Relaxed crystal structures

CaYPtSi3 (Imm2), relaxed in r2SCAN:
{"group": "Imm2", "cell": {"a": 3.886, "b": 4.212, "c": 14.415}, "sites": [["Ca", "2a", 0, 0, 0], ["Y", "2b", 0, 0.5, 0.2552], ["Pt", "2a", 0, 0, 0.5873], ["Si", "2a", 0, 0, 0.4228], ["Si", "2b", 0, 0.5, 0.6677], ["Si", "2b", 0, 0.5, 0.8298]]}

CaPt3Si2 (P6/mmm), relaxed in PBE:
{"group": "P6/mmm", "cell": {"a": 5.646, "c": 3.778}, "sites": [["Ca", "1a", 0, 0, 0], ["Si", "2c", "1/3", "2/3", 0], ["Pt", "3g", 0.5, 0, 0.5]]}

CaPt3Si2 (P6/mmm), relaxed in r2SCAN:
{"group": "P6/mmm", "cell": {"a": 5.599, "c": 3.755}, "sites": [["Ca", "1a", 0, 0, 0], ["Si", "2c", "1/3", "2/3", 0], ["Pt", "3g", 0.5, 0, 0.5]]}

CaY3 (Pm-3m), relaxed in r2SCAN:
{"group": "Pm-3m", "cell": {"a": 5.227}, "sites": [["Ca", "1a", 0, 0, 0], ["Y", "3c", 0, 0.5, 0.5]]}

CaPt4Si4 (I4/m), relaxed in PBE:
{"group": "I4/m", "cell": {"a": 9.611, "c": 3.949}, "sites": [["Ca", "2b", 0, 0, 0.5], ["Si", "8h", 0.3139, 0.088, 0], ["Pt", "8h", 0.1479, 0.2814, 0]]}

CaPt4Si4 (I4/m), relaxed in r2SCAN:
{"group": "I4/m", "cell": {"a": 8.286, "c": 4.654}, "sites": [["Ca", "2b", 0, 0, 0.5], ["Si", "8h", 0.3867, 0.1162, 0], ["Pt", "8h", 0.1703, 0.3188, 0]]}

CaPt4Si4 (I422), relaxed in r2SCAN:
{"group": "I422", "cell": {"a": 8.283, "c": 4.666}, "sites": [["Ca", "2a", 0, 0, 0], ["Pt", "8j", 0.1756, 0.6756, 0.25], ["Si", "8j", 0.3851, 0.8851, 0.25]]}

CaPt5Si3 (C2), no spin, relaxed in r2SCAN:
{"group": "C2", "cell": {"a": 4.833, "b": 11.656, "c": 5.786, "beta": 95.37}, "sites": [["Ca", "2b", 0, 0.75, 0.5], ["Pt", "2a", 0, 0.2129, 0], ["Pt", "2a", 0, 0.8633, 0], ["Si", "2a", 0, 0.4099, 0], ["Pt", "2a", 0, 0.6247, 0], ["Si", "4c", 0.1856, 0.0319, 0.2297], ["Pt", "4c", 0.2572, 0.9937, 0.6286]]}

CaPt4Si4 (I422), relaxed in PBE:
{"group": "I422", "cell": {"a": 8.212, "c": 4.923}, "sites": [["Ca", "2a", 0, 0, 0], ["Si", "8j", 0.1752, 0.6752, 0.25], ["Pt", "8j", 0.3771, 0.8771, 0.25]]}

CaY3Si (Pm-3m), relaxed in PBE:
{"group": "Pm-3m", "cell": {"a": 5.554}, "sites": [["Ca", "1a", 0, 0, 0], ["Y", "3c", 0, 0.5, 0.5], ["Si", "1b", 0.5, 0.5, 0.5]]}
